Relaxed structures: P41212 SiO2(100) on I23 Bi12GeO20(110)

2 cells of SiO2(100) on 1 of Bi12GeO20(110), with [01-1] along [1-1-1]; the film is strained by +4.3% and +2.1% in the plane and −0.5% along its normal. The learned potential PET-MAD placed the film on the substrate, for up to three pairs of terminations. DFT then relaxed up to 6 Å on each side of the interface, with the rest of the substrate held and the rest of the film rigid, and the same atoms of each slab alone.

The interface (36 Bi, 3 Ge, 124 O and 32 Si atoms), relaxed in r2SCAN+rVV10:
195
Lattice="8.7578 0 0 -2.9193 8.257 0 0 0 56" pbc="T T F"
Bi 3.986 3.894 7.579
O 4.579 6.088 7.882
O 2.211 4.739 8.184
O -1.004 3.807 8.276
O 2.108 8.01 8.416
Bi 6.62 5.677 8.719
Bi 2.961 0.207 8.774
O 3.488 2.208 8.93
O 5.245 4.147 9.363
Bi 2.96 6.446 9.406
O 0.713 0.889 9.538
Bi 0.623 3.514 9.521
Bi 6.081 2.1 9.881
O 0.503 5.673 10.048
O 6.378 6.574 10.805
O 3.364 0.032 10.877
Ge 0.044 0.052 10.905
O 7.042 0.07 10.94
O 7.624 3.202 10.973
O 5.091 2.379 11.75
Bi 0.081 6.318 11.971
Bi 2.974 1.863 12.056
Bi 4.885 4.929 12.292
O 0.633 0.744 12.415
O 2.174 6.314 12.577
O 0.747 4.045 12.803
Bi -0.931 2.827 13.101
Bi 3.039 8.068 13.316
O 6.607 4.652 13.459
O 3.513 0.578 13.632
O 3.687 3.736 13.685
O 4.696 6.641 13.723
Bi 1.988 4.601 14.537
Bi -2.164 7.536 14.46
O 8.131 0.593 15.313
O 1.776 2.512 15.275
O 2.293 7.633 15.366
O -0.735 3.651 15.539
Bi 3.675 1.426 15.682
Bi 5.895 4.193 15.897
O 6.432 6.185 16.22
O 2.293 0.031 16.393
O 3.51 4.964 16.628
Bi 0.119 2.151 16.715
Bi 3.675 7.552 16.93
Bi 0.119 6.295 17.041
O 6.432 1.494 17.22
O 3.51 2.458 18.074
O 1.147 4.128 18.074
Ge 2.919 4.128 18.074
O 6.348 4.128 18.074
O 1.776 7.361 18.074
O -0.735 6.563 18.928
Bi 5.895 2.211 19.107
Bi 5.895 5.982 19.219
Bi 1.988 0.829 19.434
O 3.51 4.964 19.521
O -0.735 2.172 19.755
O 3.687 8.126 19.929
Bi 1.988 6.955 20.252
Bi 0.119 3.94 20.467
O 3.687 0.524 20.609
O 6.432 4.706 20.783
O -2.151 7.864 20.836
O 1.776 2.512 20.874
Bi 3.675 3.408 21.611
Bi 7.827 0.472 21.688
O 4.696 6.641 22.425
O -0.627 3.505 22.517
O 2.293 4.722 22.464
O 2.184 7.78 22.69
Bi 6.594 5.554 22.833
Bi 2.976 0.064 23.048
O 3.458 2.068 23.353
O 5.224 4.181 23.573
O 0.539 0.648 23.716
Bi 3.044 6.271 23.853
Bi 0.769 3.41 24.08
Bi 5.917 2.192 24.288
O 0.608 5.575 24.475
O 3.39 0.013 25.175
O -1.075 3.104 25.169
Ge 8.722 0.081 25.278
O 6.971 0.011 25.413
O 6.357 6.618 25.462
O 5.154 2.539 26.185
Bi 0.031 6.425 26.322
Bi 3.05 1.858 26.44
O 0.717 1.044 26.52
Bi 5.338 5.453 27.024
O 0.871 3.774 27.12
Bi -0.928 2.655 27.335
O 2.227 6.128 27.291
O -1.611 4.71 27.433
O 3.729 0.394 27.76
Bi 2.786 8.053 27.974
O 5.806 6.916 28.537
O 3.268 3.228 28.616
Bi 1.547 4.616 28.891
O -0.556 3.392 29.62
O 2.043 7.268 29.805
Si 3.923 2.736 30.035
O 5.543 2.905 29.96
Si -2.218 6.794 29.984
O -0.625 7.202 30.038
O 3.567 1.234 30.481
Si 6.89 3.718 30.495
O 6.445 5.271 30.515
Si 0.76 7.878 30.581
O 5.723 7.754 31.006
O 3.116 3.72 31.064
O 7.119 3.281 32.04
O 1.073 7.502 32.142
Si 5.332 8.059 32.543
Si 2.51 3.972 32.555
O 0.921 3.686 32.659
O 3.72 7.923 32.709
O 2.756 5.525 32.837
O -0.083 1.311 32.904
Si -0.439 2.871 33.033
Si 2.376 7.077 33.021
O 3.374 3.021 33.512
O 6.203 7.093 33.503
O -0.955 3.185 34.534
O 1.956 7.295 34.561
Si 3.683 2.594 35.029
Si -2.155 6.723 35.029
O 3.256 1.045 35.213
O 6.175 5.173 35.213
O 5.267 2.72 35.331
O -0.571 6.848 35.331
Si 6.587 3.637 35.512
Si 0.749 7.766 35.512
O 2.793 3.551 35.981
O 5.713 7.679 35.981
O 7.133 3.492 37.025
O 1.295 7.62 37.025
Si 2.478 4.013 37.495
Si 5.397 8.141 37.495
O -0.016 1.434 37.679
O 2.903 5.562 37.679
O 0.894 3.885 37.796
O 3.814 8.014 37.796
Si -0.427 2.97 37.977
Si 2.492 7.098 37.977
O 3.368 3.055 38.445
O -2.47 7.184 38.445
O -0.974 3.117 39.489
O 1.945 7.245 39.489
Si 3.683 2.594 39.959
Si -2.155 6.723 39.959
O 3.256 1.045 40.142
O 6.175 5.173 40.142
O 5.267 2.72 40.261
O -0.571 6.848 40.261
Si 6.587 3.637 40.442
Si 0.749 7.766 40.442
O 2.793 3.551 40.911
O 5.713 7.679 40.911
O 7.133 3.492 41.954
O 1.295 7.62 41.954
Si 2.478 4.013 42.424
Si 5.397 8.141 42.424
O -0.016 1.434 42.609
O 2.903 5.562 42.609
O 0.894 3.885 42.726
O 3.814 8.014 42.726
Si -0.427 2.97 42.907
Si 2.492 7.098 42.907
O 3.368 3.055 43.374
O -2.47 7.184 43.374
O -0.935 3.138 44.446
O 1.984 7.267 44.446
Si 3.695 2.635 44.895
Si -2.143 6.764 44.895
O 3.286 1.078 45.103
O 5.294 2.734 45.129
O 6.205 5.207 45.103
O -0.544 6.862 45.129
Si 6.573 3.667 45.343
Si 0.735 7.795 45.343
O 2.851 3.629 45.827
O 5.771 7.757 45.827
O 7.143 3.428 46.874
O 1.304 7.556 46.874
Si -0.202 2.88 47.305
Si 2.718 7.008 47.305
Si 2.649 3.847 47.455
O 0.939 3.921 47.511
O 3.858 8.049 47.511
Si 5.569 7.975 47.455
O 0.03 1.379 47.617
O 2.949 5.507 47.617
O 3.363 2.9 48.405
O -2.476 7.028 48.405

The strained slab of P41212 SiO2(100) alone (64 O and 32 Si atoms), relaxed in r2SCAN+rVV10:
96
Lattice="8.7578 0 0 -2.9193 8.257 0 0 0 32" pbc="T T F"
O -0.741 3.143 6.68
O 2.18 7.247 6.684
O 5.353 2.72 7.342
O -0.484 6.851 7.345
O 3.288 0.983 7.421
O 6.2 5.117 7.43
Si 6.824 3.531 7.538
Si 0.99 7.653 7.538
Si 3.861 2.415 7.603
Si -1.978 6.546 7.605
O 2.866 3.538 8.083
O 5.79 7.673 8.086
O 7.021 3.43 9.184
O 1.183 7.566 9.186
Si 2.427 4.002 9.599
Si 5.348 8.131 9.602
O -0.065 1.398 9.829
O 0.853 3.828 9.844
O 2.85 5.526 9.825
O 3.773 7.955 9.841
Si -0.488 2.942 10.065
Si 2.431 7.071 10.064
O 3.34 3.021 10.521
O -2.498 7.147 10.521
O -0.96 3.117 11.604
O 1.961 7.248 11.604
Si 3.68 2.59 12.049
Si -2.158 6.719 12.049
O 3.253 1.041 12.232
O 6.172 5.169 12.232
O 5.264 2.716 12.351
O -0.574 6.844 12.351
Si 6.584 3.633 12.532
Si 0.746 7.761 12.532
O 2.79 3.547 13.001
O 5.71 7.675 13.001
O 7.131 3.487 14.044
O 1.292 7.616 14.044
Si 2.475 4.008 14.514
Si 5.395 8.137 14.514
O -0.019 1.429 14.699
O 2.9 5.558 14.699
O 0.891 3.881 14.816
O 3.811 8.009 14.816
Si -0.43 2.966 14.997
Si 2.489 7.094 14.997
O 3.365 3.051 15.464
O -2.473 7.179 15.464
O -0.977 3.112 16.508
O 1.943 7.241 16.508
Si 3.68 2.59 16.979
Si -2.158 6.719 16.979
O 3.253 1.041 17.162
O 6.172 5.169 17.162
O 5.264 2.716 17.281
O -0.574 6.844 17.281
Si 6.584 3.633 17.462
Si 0.746 7.761 17.462
O 2.79 3.547 17.93
O 5.71 7.675 17.93
O 7.131 3.487 18.974
O 1.292 7.616 18.974
Si 2.475 4.008 19.444
Si 5.395 8.137 19.444
O -0.019 1.429 19.629
O 2.9 5.558 19.629
O 0.891 3.881 19.745
O 3.811 8.009 19.745
Si -0.43 2.966 19.927
Si 2.489 7.094 19.927
O 3.365 3.051 20.394
O -2.473 7.179 20.394
O -0.938 3.134 21.466
O 1.982 7.263 21.466
Si 3.693 2.631 21.915
Si -2.146 6.759 21.915
O 3.283 1.074 22.123
O 5.291 2.73 22.148
O 6.203 5.202 22.123
O -0.547 6.858 22.148
Si 6.571 3.663 22.363
Si 0.732 7.791 22.363
O 2.848 3.625 22.847
O 5.768 7.753 22.847
O 7.14 3.423 23.894
O 1.301 7.552 23.894
Si -0.204 2.876 24.324
Si 2.715 7.004 24.324
Si 2.647 3.842 24.474
O 0.936 3.916 24.53
O 3.855 8.045 24.53
Si 5.566 7.971 24.474
O 0.027 1.375 24.637
O 2.946 5.503 24.637
O 3.36 2.896 25.424
O -2.479 7.024 25.424

The interface (36 Bi, 3 Ge, 124 O and 32 Si atoms), relaxed in r2SCAN+rVV10:
195
Lattice="8.7578 0 0 -2.9193 8.257 0 0 0 56" pbc="T T F"
Bi 3.986 3.894 7.14
O 4.579 6.088 7.443
O 2.211 4.739 7.744
O -1.004 3.807 7.836
O 2.108 8.01 7.977
Bi 2.961 0.207 8.335
Bi 6.62 5.677 8.279
O 3.488 2.208 8.49
O 5.245 4.147 8.924
Bi 2.96 6.446 8.966
O 0.713 0.889 9.098
Bi 0.623 3.514 9.081
Bi 6.081 2.1 9.441
O 0.503 5.673 9.609
O 3.364 0.032 10.437
O 6.378 6.574 10.365
Ge 0.044 0.052 10.466
O 7.042 0.07 10.501
O 7.624 3.202 10.534
O 5.091 2.379 11.311
Bi 0.081 6.318 11.531
Bi 2.974 1.863 11.617
Bi 4.885 4.929 11.852
O 0.633 0.744 11.975
O 2.174 6.314 12.138
O 0.747 4.045 12.364
Bi -0.931 2.827 12.661
Bi 3.039 8.068 12.877
O 6.607 4.652 13.019
O 3.513 0.578 13.192
O 3.687 3.736 13.245
O 4.696 6.641 13.284
Bi -2.164 7.536 14.021
Bi 1.988 4.601 14.098
O 1.776 2.512 14.835
O 8.131 0.593 14.873
O 2.293 7.633 14.926
O -0.735 3.651 15.1
Bi 3.675 1.426 15.242
Bi 5.895 4.193 15.457
O 6.432 6.185 15.78
O 2.293 0.031 15.954
O 3.51 4.964 16.188
Bi 0.119 2.151 16.275
Bi 3.675 7.552 16.49
Bi 0.119 6.295 16.602
O 6.432 1.494 16.781
O 3.51 2.458 17.635
O 1.147 4.128 17.635
Ge 2.919 4.128 17.635
O 6.348 4.128 17.635
O 1.776 7.361 17.635
O -0.735 6.563 18.489
Bi 5.895 2.211 18.668
Bi 5.895 5.982 18.779
Bi 1.988 0.829 18.994
O 3.51 4.964 19.081
O -0.735 2.172 19.316
O 3.687 8.126 19.489
Bi 1.988 6.955 19.812
Bi 0.119 3.94 20.027
O 3.687 0.524 20.17
O 6.432 4.706 20.343
O 1.776 2.512 20.434
O -2.151 7.864 20.396
Bi 7.827 0.472 21.249
Bi 3.675 3.408 21.172
O 2.293 4.722 22.024
O 4.696 6.641 21.986
O -0.627 3.505 22.077
O 2.184 7.78 22.25
Bi 6.594 5.554 22.393
Bi 2.976 0.064 22.608
O 3.571 2.053 22.869
O 5.266 4.13 23.198
O 0.389 0.873 23.312
Bi 2.919 6.236 23.412
Bi 0.743 3.352 23.666
Bi 5.817 2.096 23.778
O 0.636 5.569 23.917
O 3.506 0.004 24.694
O 7.621 3.135 24.785
O -2.21 6.75 24.774
Ge 0.126 0.159 24.896
O 7.157 0.035 25.373
O 5.024 2.567 25.61
Bi -0.119 6.47 25.729
Bi 4.879 4.697 25.954
O 0.87 1.194 26.101
O 0.656 4.218 26.66
O 2.314 6.569 26.802
Bi 3.106 1.64 26.908
Bi -0.935 2.912 26.892
O 3.285 3.761 27.075
O 6.569 4.604 27.084
Bi 3.658 7.957 27.524
Bi 1.859 4.975 28.242
O 5.065 1.48 28.3
O 0.004 6.55 28.286
O 4.287 6.097 28.653
O 1.922 2.02 28.756
Si -0.727 6.529 29.7
Si 5.004 2.166 29.78
O 4.823 3.781 29.768
O 6.679 5.651 29.84
Si 5.095 5.383 29.875
Si 2.202 1.326 30.183
O -1.094 8.01 30.233
O 3.767 1.507 30.592
O 6.379 1.78 30.565
O 0.39 5.776 30.646
O 1.311 2.011 31.33
O 4.506 5.912 31.31
Si 6.729 1.619 32.144
Si 0.891 5.773 32.173
O 2.191 6.716 32.316
O 7.175 0.082 32.403
O -0.864 2.661 32.546
Si 3.803 6.781 32.478
Si 0.745 2.751 32.621
O 1.271 4.276 32.628
O 5.44 2.048 33.013
O -0.356 6.316 33.028
O 1.208 2.097 34.011
O 4.169 6.222 33.951
Si 4.957 2.234 34.539
Si -0.882 6.363 34.539
O 3.638 1.315 34.723
O 6.558 5.444 34.723
O 4.547 3.769 34.842
O -1.291 7.898 34.842
Si 2.053 1.191 35.022
Si 4.972 5.32 35.022
O 6.155 1.714 35.491
O 0.317 5.843 35.491
O 1.733 1.658 36.535
O 4.653 5.787 36.535
Si 6.695 1.571 37.005
Si 0.857 5.699 37.005
O -0.743 2.488 37.19
O 2.176 6.616 37.19
O 7.103 0.035 37.306
O 1.265 4.164 37.306
Si 0.842 2.613 37.487
Si 3.761 6.741 37.487
O 5.496 2.091 37.955
O -0.342 6.219 37.955
O 1.163 2.146 38.999
O 4.082 6.275 38.999
Si 4.957 2.234 39.469
Si -0.882 6.363 39.469
O 3.638 1.315 39.653
O 6.558 5.444 39.653
O 4.547 3.769 39.771
O -1.291 7.898 39.771
Si 2.053 1.191 39.952
Si 4.972 5.32 39.952
O 6.155 1.714 40.421
O 0.317 5.843 40.421
O 1.733 1.658 41.464
O 4.653 5.787 41.464
Si 6.695 1.571 41.935
Si 0.857 5.699 41.935
O -0.743 2.488 42.119
O 2.176 6.616 42.119
O 7.103 0.035 42.236
O 1.265 4.164 42.236
Si 0.842 2.613 42.417
Si 3.761 6.741 42.417
O 5.496 2.091 42.885
O -0.342 6.219 42.885
O 1.099 2.164 43.949
O 4.019 6.293 43.949
Si 4.802 2.242 44.321
Si -1.036 6.371 44.321
O 3.543 1.257 44.387
O 6.462 5.385 44.387
O 4.402 3.767 44.614
O -1.437 7.896 44.614
Si 1.996 1.162 44.855
Si 4.915 5.291 44.855
O 5.866 1.734 45.463
O 0.027 5.863 45.463
Si 7.12 1.371 46.327
Si 1.282 5.5 46.327
O 1.861 1.56 46.394
O 4.78 5.688 46.394
O -0.572 2.491 46.503
O 2.347 6.619 46.503
O 1.459 4.064 46.861
O 4.378 8.192 46.861
Si 0.936 2.518 47.362
Si 3.855 6.646 47.362
O 0.795 2.289 48.849
O 3.714 6.417 48.849

The strained slab of P41212 SiO2(100) alone (64 O and 32 Si atoms), relaxed in r2SCAN+rVV10:
96
Lattice="8.7578 0 0 -2.9193 8.257 0 0 0 34.56" pbc="T T F"
O 4.994 2.141 7.039
O -0.79 8.141 8.07
Si 5.02 2.154 8.554
O 6.629 5.867 8.783
Si -0.866 6.868 9.096
O 4.89 3.776 9.201
Si 2.314 0.912 9.39
O 3.792 1.475 9.448
O 6.356 1.665 9.406
Si 5.325 5.227 9.365
O 0.386 5.882 9.391
O 1.261 2.032 9.87
O 4.451 6.188 10.221
O -0.974 7.887 10.39
Si 0.911 5.712 10.93
Si 6.721 1.688 10.956
O 1.416 4.213 11.221
O 2.106 6.77 11.21
O -0.812 2.705 11.276
Si 0.806 2.711 11.272
O 7.112 0.192 11.47
Si 3.682 6.938 11.458
O 5.453 2.18 11.824
O -0.354 5.992 11.88
O 1.289 2.041 12.672
O 4.102 6.227 12.826
Si 4.955 2.232 13.345
Si -0.883 6.361 13.345
O 3.637 1.313 13.528
O 6.556 5.441 13.528
O 4.546 3.767 13.647
O -1.293 7.896 13.647
Si 2.051 1.189 13.828
Si 4.97 5.318 13.828
O 6.154 1.712 14.297
O 0.315 5.84 14.297
O 1.732 1.656 15.34
O 4.651 5.784 15.34
Si 6.694 1.569 15.81
Si 0.855 5.697 15.81
O -0.745 2.486 15.995
O 2.175 6.614 15.995
O 7.102 0.033 16.112
O 1.263 4.162 16.112
Si 0.841 2.611 16.293
Si 3.76 6.739 16.293
O 5.495 2.089 16.761
O -0.344 6.217 16.761
O 1.161 2.144 17.804
O 4.081 6.273 17.804
Si 4.955 2.232 18.275
Si -0.883 6.361 18.275
O 3.637 1.313 18.458
O 6.556 5.441 18.458
O 4.546 3.767 18.577
O -1.293 7.896 18.577
Si 2.051 1.189 18.758
Si 4.97 5.318 18.758
O 6.154 1.712 19.227
O 0.315 5.84 19.227
O 1.732 1.656 20.27
O 4.651 5.784 20.27
Si 6.694 1.569 20.74
Si 0.855 5.697 20.74
O -0.745 2.486 20.925
O 2.175 6.614 20.925
O 7.102 0.033 21.041
O 1.263 4.162 21.041
Si 0.841 2.611 21.223
Si 3.76 6.739 21.223
O 5.495 2.089 21.69
O -0.344 6.217 21.69
O 1.098 2.162 22.754
O 4.017 6.29 22.754
Si 4.801 2.24 23.126
Si -1.038 6.369 23.126
O 3.541 1.255 23.192
O 6.461 5.383 23.192
O 4.4 3.765 23.42
O -1.438 7.893 23.42
Si 1.994 1.16 23.661
Si 4.914 5.288 23.661
O 5.864 1.732 24.268
O 0.026 5.86 24.268
Si 7.119 1.369 25.132
Si 1.28 5.498 25.132
O 1.859 1.558 25.199
O 4.779 5.686 25.199
O -0.574 2.488 25.308
O 2.346 6.617 25.308
O 1.457 4.061 25.667
O 4.377 8.19 25.667
Si 0.934 2.516 26.168
Si 3.853 6.644 26.168
O 0.793 2.287 27.655
O 3.712 6.415 27.655
